Relaxed point defects in ZnV2O6 (Pbcn)

Each is one defect in a periodic cell, named by the atoms that it adds and removes. Nearby atoms may have rearranged, and its site needn't be the most stable one. Unless it was free, the lattice is the bulk crystal's, which may come from another functional.

One interstitial Zn atom (O96V32Zn17, charge +2), loosely relaxed in r2SCAN:
145
Lattice="0 5.5892 -9.5559 0 5.5892 9.5559 13.5147 0 0" pbc="T T T"
O 3.415 4.856 -7.605
O 12.365 4.874 -7.641
O 8.082 5.035 -7.382
O 5.447 6.215 -6.9
O 1.009 6.205 -6.709
O 10.07 6.323 -6.702
Zn 13.467 4.498 -5.972
V 4.536 4.588 -5.984
Zn 7.071 7.222 -5.971
V 1.983 7.342 -5.994
V 8.983 4.529 -5.928
V 11.301 7.336 -5.934
O 3.361 6.37 -5.273
O 7.891 3.451 -5.23
O 3.322 3.559 -5.203
O 12.353 6.234 -5.235
O 12.203 3.305 -5.019
O 8.138 6.047 -4.95
O 5.403 5.042 -4.5
O 1.235 7.789 -4.503
O 10.116 4.791 -4.316
O 1.13 4.881 -4.299
O 5.656 7.632 -4.317
O 10.183 7.611 -4.306
V 2.216 3.83 -3.588
Zn 6.775 3.855 -3.568
Zn 13.438 6.579 -3.554
V 11.325 3.775 -3.547
V 4.577 6.542 -3.479
V 8.999 6.594 -3.481
O 7.887 2.104 -2.86
O 3.337 7.617 -2.854
O 3.323 2.094 -2.82
O 3.447 4.889 -2.814
O 12.397 4.867 -2.84
O 7.894 7.689 -2.843
O 12.199 2.202 -2.636
O 8.096 5.015 -2.61
O 12.177 7.812 -2.624
O 1.342 3.362 -2.106
O 5.484 6.18 -2.072
O 1.363 8.916 -2.127
O 5.62 3.526 -1.89
O 10.193 3.507 -1.925
O 1.11 6.263 -1.908
O 10.094 6.307 -1.917
O 5.615 9.093 -1.931
O 10.176 9.118 -1.935
V 2.114 7.422 -1.254
V 11.31 1.741 -1.177
V 2.148 1.794 -1.205
Zn 6.798 1.759 -1.193
Zn 13.495 4.522 -1.167
V 4.54 4.572 -1.154
Zn 0 10.107 -1.209
V 8.958 10.146 -1.18
V 4.545 10.169 -1.226
V 8.98 4.534 -1.149
Zn 6.836 7.378 -1.147
V 11.326 7.35 -1.138
O 12.375 0.642 -0.482
O 7.883 3.457 -0.463
O 12.394 6.254 -0.457
O 3.443 6.363 -0.453
O 7.877 9.071 -0.459
O 3.423 0.76 -0.442
O 3.325 3.546 -0.402
O 3.34 9.156 -0.429
O 12.194 8.918 -0.256
O 8.076 0.538 -0.248
O 12.195 3.314 -0.241
O 8.09 6.122 -0.231
O 1.301 2.215 0.268
O 5.417 5.06 0.308
O 1.327 7.804 0.267
O 5.428 10.646 0.271
O 5.617 7.76 0.445
O 10.193 2.015 0.452
O 5.615 2.131 0.464
O 10.094 4.813 0.457
O 1.123 4.88 0.489
O 10.193 7.62 0.459
O 10.076 10.413 0.459
O 1.122 10.472 0.464
V 4.484 6.685 1.036
V 4.552 1 1.067
V 8.972 0.997 1.204
Zn 13.446 1.018 1.167
V 2.214 3.825 1.203
Zn 6.795 3.85 1.192
V 11.32 3.79 1.225
V 8.955 6.603 1.238
Zn 13.503 6.608 1.211
V 2.21 9.421 1.173
V 11.298 9.378 1.213
Zn 6.773 9.453 1.209
O 3.301 2.036 1.932
O 7.896 2.116 1.882
O 12.39 4.879 1.923
O 3.336 7.648 1.933
O 7.885 7.708 1.911
O 3.376 4.883 1.964
O 12.174 2.216 2.15
O 8.089 5.041 2.148
O 12.195 7.803 2.144
O 1.291 3.314 2.671
O 5.441 6.265 2.657
O 1.332 8.929 2.657
O 10.171 3.531 2.847
O 5.62 3.695 2.827
O 10.084 6.318 2.849
O 10.191 9.101 2.843
O 1.13 6.284 2.879
O 5.621 9.12 2.865
V 4.641 4.949 3.54
Zn 4.565 2.257 3.58
Zn 13.482 4.537 3.6
V 8.96 4.55 3.617
V 11.321 7.333 3.611
V 2.154 7.405 3.576
Zn 6.817 7.41 3.608
O 7.864 3.448 4.298
O 12.39 6.239 4.311
O 3.445 6.375 4.34
O 3.318 3.61 4.378
O 12.177 3.324 4.532
O 8.068 6.129 4.531
O 5.45 5.073 5.072
O 1.317 7.82 5.059
O 10.075 4.817 5.229
O 10.191 7.605 5.235
O 1.133 4.891 5.254
O 5.63 7.732 5.27
V 2.275 3.842 5.89
Zn 6.776 3.807 5.973
V 11.305 3.796 6.001
V 8.952 6.598 5.996
Zn 13.499 6.595 5.975
V 4.557 6.675 6
O 3.418 4.88 6.746
O 12.389 4.876 6.697
O 8.073 5.021 6.914
O 5.43 6.184 7.452
O 1.121 6.275 7.641
O 10.076 6.312 7.622

One interstitial Zn atom (O96V32Zn17, charge +1, atomic moments summing to 1 μB), loosely relaxed in r2SCAN:
145
Lattice="0 5.5892 -9.5559 0 5.5892 9.5559 13.5147 0 0" pbc="T T T"
O 3.426 4.865 -7.613
O 12.364 4.872 -7.638
O 8.088 5.026 -7.384
O 5.449 6.215 -6.869
O 1.008 6.204 -6.711
O 10.078 6.321 -6.702
Zn 13.471 4.511 -5.962
V 4.559 4.6 -5.988
Zn 7.046 7.228 -5.967
V 1.991 7.341 -6.001
V 8.982 4.53 -5.926
V 11.305 7.34 -5.936
O 3.357 6.371 -5.251
O 7.894 3.451 -5.227
O 3.328 3.576 -5.213
O 12.354 6.243 -5.226
O 12.202 3.312 -5.017
O 8.142 6.054 -4.96
O 5.414 5.038 -4.498
O 1.236 7.799 -4.507
O 10.115 4.794 -4.312
O 1.124 4.897 -4.296
O 5.653 7.636 -4.32
O 10.185 7.614 -4.307
V 2.212 3.832 -3.599
Zn 6.766 3.85 -3.562
V 11.326 3.776 -3.542
V 4.566 6.55 -3.492
V 9.001 6.592 -3.486
Zn 13.459 6.584 -3.545
O 7.887 2.099 -2.852
O 3.336 7.623 -2.854
O 3.324 2.093 -2.825
O 3.443 4.885 -2.82
O 12.394 4.866 -2.832
O 7.896 7.684 -2.846
O 12.195 2.203 -2.637
O 8.094 5.013 -2.612
O 12.179 7.811 -2.625
O 1.337 3.361 -2.119
O 5.477 6.176 -2.08
O 1.364 8.912 -2.133
O 5.619 3.525 -1.888
O 10.189 3.508 -1.923
O 1.115 6.255 -1.904
O 10.094 6.308 -1.919
O 5.618 9.081 -1.937
O 10.177 9.118 -1.937
V 11.309 1.741 -1.175
V 2.141 1.787 -1.203
Zn 6.784 1.764 -1.183
Zn 13.511 4.517 -1.162
V 4.53 4.575 -1.159
V 2.131 7.397 -1.228
Zn 6.822 7.373 -1.157
Zn 0.015 10.1 -1.214
V 8.958 10.147 -1.183
V 4.543 10.158 -1.23
V 8.974 4.537 -1.147
V 11.329 7.351 -1.14
O 12.371 0.642 -0.481
O 3.405 0.753 -0.47
O 7.881 3.466 -0.452
O 12.393 6.254 -0.456
O 3.439 6.361 -0.454
O 7.884 9.068 -0.461
O 3.319 3.541 -0.405
O 3.342 9.144 -0.435
O 12.191 8.919 -0.259
O 8.078 0.538 -0.248
O 12.19 3.317 -0.245
O 8.09 6.129 -0.236
O 1.279 2.209 0.256
O 5.415 5.07 0.292
O 1.305 7.806 0.26
O 5.436 10.629 0.254
O 10.193 2.016 0.452
O 5.629 2.121 0.467
O 10.094 4.815 0.458
O 1.121 4.865 0.492
O 10.196 7.619 0.461
O 5.631 7.762 0.451
O 10.078 10.409 0.46
O 1.124 10.455 0.458
V 4.547 0.981 1.048
V 4.524 6.685 1.084
V 8.972 0.994 1.206
Zn 13.455 1.005 1.166
V 2.226 3.814 1.216
Zn 6.761 3.846 1.202
V 11.319 3.787 1.225
Zn -0.001 6.594 1.212
V 8.955 6.598 1.235
V 2.218 9.411 1.189
V 11.301 9.374 1.212
Zn 6.772 9.453 1.203
O 3.273 2.051 1.943
O 7.907 2.11 1.892
O 12.387 4.878 1.925
O 3.298 7.681 1.922
O 7.892 7.703 1.916
O 3.369 4.885 1.961
O 12.176 2.213 2.146
O 8.092 5.036 2.143
O 12.198 7.8 2.142
O 5.425 6.273 2.641
O 1.281 3.316 2.677
O 1.318 8.947 2.661
O 10.176 3.53 2.848
O 5.635 3.689 2.839
O 10.088 6.318 2.85
O 10.194 9.099 2.848
O 1.126 6.287 2.881
O 5.632 9.114 2.863
Zn 4.564 2.254 3.539
Zn 13.495 4.547 3.6
V 8.96 4.554 3.614
V 4.609 4.927 3.582
V 11.322 7.338 3.61
V 2.174 7.407 3.559
Zn 6.799 7.406 3.603
O 7.876 3.451 4.303
O 12.391 6.248 4.317
O 3.438 6.388 4.349
O 3.322 3.603 4.379
O 12.18 3.332 4.529
O 8.07 6.135 4.526
O 1.324 7.841 5.046
O 5.467 5.083 5.09
O 10.077 4.822 5.23
O 10.188 7.608 5.237
O 1.13 4.898 5.257
O 5.634 7.738 5.272
V 2.262 3.841 5.901
Zn 6.766 3.805 5.968
V 11.309 3.799 5.999
Zn 0.001 6.616 5.967
V 8.949 6.596 5.995
V 4.563 6.675 6.004
O 3.421 4.879 6.742
O 12.387 4.875 6.7
O 8.074 5.017 6.911
O 5.433 6.183 7.455
O 1.108 6.273 7.63
O 10.076 6.311 7.623

One interstitial V atom (O96V33Zn16, charge +5), loosely relaxed in r2SCAN:
145
Lattice="0 5.5892 -9.5559 0 5.5892 9.5559 13.5147 0 0" pbc="T T T"
O 3.467 4.834 -7.599
O 12.395 4.959 -7.629
O 8.103 5.034 -7.41
O 5.442 6.125 -6.883
O 1.113 6.316 -6.695
O 10.095 6.37 -6.712
V 4.558 4.54 -6.12
Zn 6.742 7.422 -6.072
V 2.071 7.533 -6.074
Zn 0.008 4.598 -5.983
V 11.356 7.418 -6.03
V 8.946 4.551 -5.942
O 7.913 3.428 -5.272
O 12.383 6.343 -5.254
O 3.426 3.606 -5.203
O 3.42 6.348 -5.202
O 12.174 3.435 -5.029
O 7.998 6.116 -4.995
O 5.645 4.957 -4.495
O 1.31 7.851 -4.524
O 1.137 4.934 -4.312
O 10.022 4.951 -4.294
O 10.224 7.715 -4.343
O 5.675 7.468 -4.237
V 4.148 6.54 -3.667
Zn 6.756 3.362 -3.586
V 2.136 3.779 -3.645
V 6.76 6.029 -3.575
Zn 0 6.656 -3.584
V 11.387 3.773 -3.525
V 9.373 6.535 -3.518
O 12.382 4.934 -2.859
O 3.499 4.951 -2.876
O 7.836 7.466 -2.936
O 7.905 1.969 -2.794
O 3.354 2.07 -2.828
O 3.296 7.712 -2.829
O 7.873 4.953 -2.671
O 12.164 2.306 -2.648
O 12.205 7.852 -2.645
O 5.523 6.119 -2.174
O 1.346 3.435 -2.143
O 1.316 8.981 -2.127
O 10.095 3.605 -1.967
O 10.09 6.349 -1.973
O 10.217 9.132 -1.953
O 5.604 3.429 -1.897
O 1.133 6.341 -1.916
O 5.633 9.031 -1.914
V 2.239 1.784 -1.201
V 4.569 4.55 -1.224
Zn 13.51 4.598 -1.19
V 4.575 10.132 -1.202
V 8.958 10.136 -1.191
Zn 0.029 10.206 -1.206
Zn 6.762 1.655 -1.13
V 11.286 1.751 -1.132
V 2.161 7.418 -1.143
Zn 6.781 7.426 -1.088
V 11.444 7.535 -1.094
V 8.966 4.537 -1.046
O 12.405 0.694 -0.486
O 7.873 3.432 -0.452
O 3.306 3.554 -0.467
O 12.4 6.315 -0.477
O 3.424 6.37 -0.459
O 7.907 9.045 -0.464
O 3.418 0.741 -0.423
O 3.309 9.123 -0.437
O 12.161 3.395 -0.292
O 8.078 6.125 -0.287
O 8.127 0.512 -0.248
O 12.236 8.963 -0.247
O 1.331 2.273 0.248
O 5.416 5.032 0.24
O 1.283 7.849 0.311
O 5.439 10.601 0.257
O 10.207 2.043 0.421
O 10.055 4.835 0.43
O 10.188 7.632 0.428
O 5.621 2.089 0.488
O 1.123 4.96 0.458
O 5.612 7.703 0.512
O 10.123 10.412 0.463
O 1.139 10.513 0.483
V 2.204 3.86 1.102
Zn 0.038 1.048 1.152
V 4.539 1.021 1.193
V 8.979 1.011 1.226
Zn 6.728 3.846 1.192
V 11.343 3.814 1.212
V 4.536 6.601 1.158
V 8.979 6.61 1.195
Zn 13.481 6.64 1.231
V 2.179 9.405 1.174
Zn 6.79 9.436 1.196
V 11.312 9.449 1.285
O 7.905 2.112 1.877
O 3.395 4.821 1.923
O 12.382 4.924 1.902
O 7.896 7.676 1.9
O 3.329 2.043 1.957
O 3.311 7.632 1.964
O 12.236 2.261 2.073
O 8.081 5.013 2.13
O 12.187 7.863 2.138
O 1.282 3.374 2.633
O 5.389 6.097 2.633
O 1.359 8.983 2.677
O 10.21 3.534 2.823
O 10.1 6.331 2.81
O 5.647 9.021 2.841
O 5.614 3.454 2.852
O 1.112 6.285 2.873
O 10.211 9.145 2.853
Zn 6.752 7.24 3.516
V 2.23 7.342 3.522
V 4.563 4.546 3.578
V 8.946 4.542 3.59
Zn 13.491 4.62 3.592
V 11.278 7.374 3.588
O 7.888 3.444 4.302
O 3.299 3.543 4.338
O 3.392 6.318 4.335
O 12.381 6.344 4.322
O 12.204 3.395 4.511
O 8.094 6.115 4.504
O 5.425 4.954 5.04
O 1.355 7.894 5.034
O 10.09 4.867 5.224
O 1.109 4.956 5.249
O 5.611 7.557 5.18
O 10.165 7.661 5.214
V 2.172 3.878 5.948
Zn 6.76 3.772 5.973
V 11.349 3.878 5.991
V 4.514 6.549 5.986
V 9.001 6.551 5.954
Zn 0.002 6.686 5.971
O 3.428 4.866 6.718
O 12.411 4.954 6.693
O 8.095 4.957 6.903
O 5.423 6.113 7.437
O 1.136 6.344 7.62
O 10.127 6.319 7.607

One interstitial V atom (O96V33Zn16, charge +4, atomic moments summing to 1 μB), loosely relaxed in r2SCAN:
145
Lattice="0 5.5892 -9.5559 0 5.5892 9.5559 13.5147 0 0" pbc="T T T"
O 3.466 4.837 -7.595
O 12.395 4.956 -7.634
O 8.106 5.034 -7.412
O 5.442 6.124 -6.887
O 1.115 6.315 -6.695
O 10.11 6.374 -6.727
V 4.565 4.537 -6.092
Zn 6.751 7.408 -6.058
V 2.087 7.516 -6.064
Zn 0.003 4.595 -5.983
V 11.356 7.419 -6.029
V 8.938 4.565 -5.927
O 7.91 3.43 -5.27
O 12.391 6.343 -5.259
O 3.4 3.588 -5.211
O 3.411 6.346 -5.2
O 12.179 3.425 -5.027
O 8.054 6.129 -5.017
O 5.592 4.95 -4.502
O 1.309 7.855 -4.523
O 10.238 7.715 -4.352
O 1.13 4.933 -4.313
O 10.05 4.943 -4.297
O 5.657 7.473 -4.253
V 4.169 6.55 -3.652
Zn 6.757 3.387 -3.586
V 2.14 3.788 -3.643
V 6.76 6.015 -3.579
Zn 0.001 6.657 -3.584
V 11.381 3.785 -3.527
V 9.354 6.549 -3.523
O 3.469 4.942 -2.873
O 12.389 4.934 -2.859
O 7.859 7.472 -2.92
O 7.901 1.972 -2.8
O 3.355 2.066 -2.828
O 3.283 7.714 -2.818
O 12.167 2.299 -2.651
O 7.923 4.947 -2.665
O 12.208 7.857 -2.647
O 1.341 3.424 -2.144
O 5.464 6.13 -2.15
O 1.309 8.988 -2.123
O 10.12 3.588 -1.958
O 10.104 6.346 -1.971
O 10.215 9.132 -1.956
O 5.608 3.43 -1.899
O 1.127 6.342 -1.911
O 5.628 9.037 -1.914
V 2.238 1.79 -1.199
Zn 0 4.595 -1.19
V 4.579 4.564 -1.242
V 4.573 10.135 -1.2
V 8.953 10.132 -1.194
Zn 0.016 10.205 -1.199
Zn 6.763 1.66 -1.132
V 11.283 1.757 -1.143
V 8.957 4.537 -1.075
V 2.162 7.419 -1.143
Zn 6.766 7.41 -1.109
V 11.43 7.518 -1.105
O 12.401 0.7 -0.487
O 7.876 3.432 -0.454
O 3.304 3.562 -0.467
O 12.401 6.315 -0.476
O 7.901 9.039 -0.469
O 3.42 0.744 -0.424
O 3.409 6.373 -0.443
O 3.307 9.128 -0.435
O 8.124 0.511 -0.251
O 12.168 3.395 -0.289
O 8.077 6.126 -0.282
O 12.224 8.959 -0.248
O 5.413 5.032 0.243
O 1.33 2.27 0.251
O 1.283 7.858 0.31
O 5.44 10.599 0.259
O 10.205 2.045 0.419
O 10.055 4.838 0.425
O 10.187 7.633 0.43
O 5.622 2.088 0.488
O 1.123 4.957 0.462
O 5.611 7.7 0.51
O 10.117 10.411 0.458
O 1.138 10.518 0.484
V 2.212 3.859 1.102
V 4.54 1.019 1.195
V 8.978 1.01 1.224
Zn 0.031 1.052 1.156
Zn 6.727 3.844 1.189
V 11.339 3.823 1.206
V 4.537 6.6 1.161
V 8.976 6.608 1.191
Zn 13.489 6.642 1.227
V 2.183 9.413 1.18
Zn 6.793 9.432 1.198
V 11.306 9.447 1.284
O 7.906 2.109 1.878
O 3.401 4.821 1.928
O 12.382 4.928 1.901
O 7.895 7.675 1.9
O 3.332 2.043 1.957
O 3.313 7.633 1.966
O 12.236 2.27 2.074
O 8.08 5.011 2.128
O 12.189 7.859 2.135
O 1.295 3.369 2.633
O 5.392 6.097 2.636
O 1.351 8.983 2.674
O 10.212 3.539 2.82
O 10.098 6.332 2.811
O 5.644 9.02 2.842
O 5.618 3.45 2.855
O 1.116 6.289 2.874
O 10.214 9.152 2.853
Zn 6.751 7.247 3.518
V 2.234 7.347 3.53
V 4.567 4.543 3.581
V 8.947 4.544 3.588
Zn 13.504 4.615 3.585
V 11.28 7.378 3.585
O 7.892 3.448 4.301
O 3.303 3.543 4.341
O 3.396 6.317 4.338
O 12.38 6.342 4.319
O 12.211 3.401 4.509
O 8.093 6.115 4.502
O 5.431 4.952 5.042
O 1.352 7.887 5.037
O 10.09 4.867 5.225
O 5.615 7.561 5.186
O 10.163 7.656 5.214
O 1.112 4.954 5.25
Zn 6.76 3.746 5.972
V 2.17 3.874 5.953
V 11.351 3.874 5.987
V 4.517 6.55 5.988
V 8.999 6.551 5.953
Zn 0.002 6.685 5.971
O 3.428 4.867 6.717
O 12.408 4.953 6.692
O 8.089 4.955 6.9
O 5.424 6.114 7.44
O 1.138 6.343 7.624
O 10.123 6.317 7.604

O in place of one Zn atom (O97V32Zn15, charge +2), loosely relaxed in r2SCAN:
144
Lattice="0 5.5892 -9.5559 0 5.5892 9.5559 13.5147 0 0" pbc="T T T"
O 3.422 4.839 -7.607
O 12.351 4.859 -7.648
O 8.078 5.061 -7.442
O 5.43 6.181 -6.91
O 10.093 6.348 -6.726
O 1.194 6.192 -6.631
Zn 0.014 4.622 -6.059
V 4.538 4.577 -5.969
V 8.954 4.589 -5.968
V 2.194 7.316 -6.023
Zn 6.776 7.356 -5.958
V 11.318 7.383 -5.957
O 7.882 3.506 -5.26
O 12.404 6.301 -5.263
O 3.328 3.52 -5.212
O 3.479 6.313 -5.219
O 12.219 3.371 -5.087
O 8.098 6.157 -5.03
O 5.438 5.008 -4.505
O 1.354 7.804 -4.515
O 1.103 4.888 -4.31
O 10.099 4.866 -4.341
O 5.652 7.689 -4.281
O 10.186 7.668 -4.325
V 2.186 3.814 -3.643
Zn 6.762 3.83 -3.577
V 11.327 3.821 -3.645
Zn 0.002 6.635 -3.596
V 4.561 6.602 -3.619
V 8.988 6.629 -3.565
O 3.331 1.996 -2.881
O 7.891 2.122 -2.853
O 12.376 4.874 -2.872
O 3.395 4.803 -2.823
O 3.336 7.605 -2.826
O 7.894 7.679 -2.836
O 12.195 7.826 -2.654
O 12.222 2.229 -2.622
O 8.081 5.014 -2.64
O 1.32 3.309 -2.15
O 5.411 6.09 -2.12
O 1.337 8.889 -2.127
O 10.156 3.529 -1.961
O 5.578 3.455 -1.915
O 1.122 6.231 -1.929
O 10.086 6.329 -1.945
O 5.653 9.06 -1.913
O 10.173 9.137 -1.95
V 2.322 1.761 -1.461
V 11.036 2.173 -1.335
Zn 6.752 1.753 -1.195
V 4.507 4.537 -1.21
Zn 0.029 4.557 -1.208
V 2.199 7.306 -1.217
Zn 6.712 7.347 -1.21
V 11.337 7.365 -1.19
Zn 0.047 10.064 -1.191
V 4.528 10.108 -1.245
V 8.803 4.744 -1.07
V 8.98 10.169 -1.149
O 3.342 0.789 -0.452
O 7.845 3.511 -0.467
O 12.393 6.274 -0.481
O 7.884 9.1 -0.47
O 3.23 3.45 -0.426
O 3.428 6.284 -0.443
O 3.369 9.071 -0.449
O 8.083 0.591 -0.256
O 12.773 0.871 -0.282
O 12.17 3.408 -0.275
O 12.174 8.936 -0.278
O 8.031 6.156 -0.245
O 0.965 2.16 0.172
O 5.385 10.656 0.237
O 5.382 4.982 0.27
O 1.333 7.749 0.256
O 10.243 2.03 0.423
O 10.064 4.829 0.446
O 10.157 7.613 0.439
O 1.187 10.335 0.405
O 10.088 10.464 0.424
O 5.609 2.106 0.47
O 1.13 4.793 0.487
O 5.639 7.692 0.471
O 0.084 1.245 0.61
V 4.565 1.004 1.18
V 8.961 1.021 1.218
Zn 6.739 3.83 1.222
V 11.324 3.827 1.25
Zn 0.001 6.593 1.194
V 4.569 6.606 1.166
V 2.243 9.334 1.203
V 11.303 9.405 1.212
Zn 6.737 9.468 1.17
V 2.268 3.802 1.253
V 9.001 6.635 1.294
O 3.265 2.052 1.891
O 7.901 2.124 1.91
O 12.385 4.937 1.927
O 3.331 7.622 1.934
O 7.891 7.73 1.904
O 3.419 4.863 1.972
O 8.054 5.054 2.135
O 12.166 7.799 2.116
O 12.133 2.35 2.172
O 5.442 6.146 2.638
O 1.329 3.311 2.671
O 1.326 8.891 2.663
O 10.151 3.584 2.844
O 10.062 6.344 2.837
O 5.623 9.11 2.843
O 10.167 9.138 2.829
O 5.621 3.484 2.871
O 1.13 6.236 2.865
Zn 6.752 7.394 3.534
Zn 0.005 4.529 3.582
V 4.555 4.57 3.582
V 8.941 4.592 3.601
V 2.185 7.337 3.568
V 11.332 7.383 3.61
O 7.878 3.505 4.319
O 3.456 6.312 4.326
O 12.382 6.287 4.313
O 3.372 3.558 4.353
O 8.059 6.198 4.515
O 12.182 3.389 4.551
O 1.319 7.784 5.035
O 5.485 5.022 5.061
O 10.083 4.882 5.239
O 5.656 7.684 5.235
O 10.2 7.662 5.225
O 1.128 4.864 5.261
V 2.192 3.765 5.948
V 4.663 6.513 5.877
Zn 6.824 3.81 6.014
V 11.306 3.855 6.01
V 8.938 6.613 5.968
Zn 13.499 6.585 5.982
O 3.437 4.803 6.735
O 12.375 4.922 6.784
O 8.107 5.08 6.916
O 5.415 6.159 7.423
O 1.151 6.228 7.601
O 10.116 6.39 7.664

O in place of one Zn atom (O97V32Zn15, charge -2), loosely relaxed in r2SCAN:
144
Lattice="0 5.5892 -9.5559 0 5.5892 9.5559 13.5147 0 0" pbc="T T T"
O 12.338 4.835 -7.651
O 3.454 4.845 -7.603
O 8.071 5.025 -7.422
O 5.442 6.134 -6.907
O 10.056 6.316 -6.719
O 1.232 6.193 -6.576
Zn 13.508 4.62 -6.05
V 4.57 4.579 -5.988
V 8.969 4.569 -5.955
V 2.208 7.35 -6.013
Zn 6.75 7.336 -5.976
V 11.302 7.357 -5.956
O 12.403 6.276 -5.26
O 3.334 3.547 -5.214
O 7.888 3.491 -5.245
O 3.479 6.339 -5.198
O 12.198 3.36 -5.06
O 8.068 6.146 -5.027
O 5.45 5.03 -4.509
O 1.34 7.839 -4.512
O 10.091 4.839 -4.342
O 1.117 4.889 -4.298
O 10.173 7.629 -4.324
O 5.639 7.709 -4.299
V 2.204 3.824 -3.612
V 11.33 3.805 -3.586
Zn 6.771 3.86 -3.572
Zn 0.006 6.636 -3.608
V 4.547 6.626 -3.622
V 8.941 6.607 -3.556
O 7.864 2.136 -2.865
O 12.391 4.891 -2.866
O 7.878 7.706 -2.859
O 3.352 2.049 -2.845
O 3.419 4.845 -2.829
O 3.334 7.64 -2.834
O 12.166 2.234 -2.664
O 12.185 7.808 -2.656
O 8.078 5.053 -2.639
O 1.324 3.343 -2.14
O 5.424 6.137 -2.128
O 1.315 8.945 -2.109
O 10.164 3.567 -1.965
O 10.17 9.13 -1.953
O 5.615 3.49 -1.914
O 1.128 6.277 -1.931
O 10.079 6.339 -1.94
O 5.63 9.082 -1.928
V 2.264 1.749 -1.32
Zn 6.763 1.759 -1.185
V 11.295 1.754 -1.166
Zn -0.001 4.535 -1.202
V 4.557 4.587 -1.213
V 8.973 4.563 -1.159
Zn 6.743 7.346 -1.207
V 2.193 7.353 -1.201
V 11.327 7.352 -1.182
V 4.546 10.144 -1.194
V 8.95 10.162 -1.188
Zn 13.504 10.192 -1.123
O 12.244 0.572 -0.608
O 7.875 3.479 -0.479
O 12.384 6.251 -0.48
O 7.877 9.072 -0.484
O 3.457 0.706 -0.441
O 3.317 3.549 -0.43
O 3.434 6.324 -0.445
O 3.362 9.081 -0.449
O 8.06 0.549 -0.252
O 12.174 3.343 -0.269
O 8.059 6.154 -0.263
O 12.181 8.912 -0.281
O 1.44 2.276 0.259
O 5.433 5.029 0.266
O 1.329 7.768 0.269
O 5.451 10.601 0.262
O 10.161 2.033 0.439
O 10.057 4.832 0.446
O 10.181 7.613 0.442
O 1.196 10.353 0.44
O 10.055 10.425 0.433
O 5.626 2.102 0.47
O 1.119 4.922 0.468
O 5.634 7.693 0.47
O 0.449 1.554 0.812
V 4.544 1.005 1.16
V 8.949 1.007 1.219
Zn 6.756 3.819 1.194
V 11.33 3.779 1.221
V 2.227 3.875 1.185
V 4.57 6.61 1.189
V 8.946 6.593 1.199
Zn 13.504 6.603 1.202
V 2.234 9.356 1.212
Zn 6.766 9.418 1.197
V 11.291 9.384 1.192
O 3.349 2.044 1.946
O 7.876 2.103 1.917
O 12.384 4.889 1.918
O 3.332 7.632 1.946
O 7.89 7.698 1.908
O 3.454 4.889 1.968
O 8.041 5.048 2.133
O 12.18 7.793 2.119
O 12.06 2.296 2.164
O 1.352 3.356 2.634
O 5.455 6.169 2.653
O 1.32 8.915 2.679
O 10.126 3.582 2.845
O 10.073 6.335 2.839
O 10.166 9.111 2.834
O 5.622 3.492 2.864
O 1.128 6.26 2.878
O 5.637 9.067 2.87
Zn 0 4.518 3.584
V 4.552 4.58 3.572
V 8.921 4.583 3.609
V 2.184 7.362 3.583
Zn 6.783 7.361 3.585
V 11.306 7.356 3.591
O 7.857 3.48 4.307
O 3.443 6.348 4.333
O 12.376 6.273 4.305
O 3.352 3.582 4.353
O 12.175 3.348 4.515
O 8.071 6.155 4.53
O 5.451 5.055 5.045
O 1.322 7.805 5.054
O 10.073 4.84 5.228
O 10.175 7.641 5.218
O 1.119 4.897 5.256
O 5.643 7.708 5.251
V 4.605 6.591 5.938
V 2.181 3.809 5.976
Zn 6.759 3.836 5.975
V 11.292 3.812 5.986
V 8.95 6.635 6.012
Zn 13.483 6.623 5.981
O 3.42 4.838 6.736
O 12.388 4.874 6.677
O 8.055 5.041 6.902
O 5.449 6.156 7.42
O 1.11 6.276 7.641
O 10.013 6.336 7.587
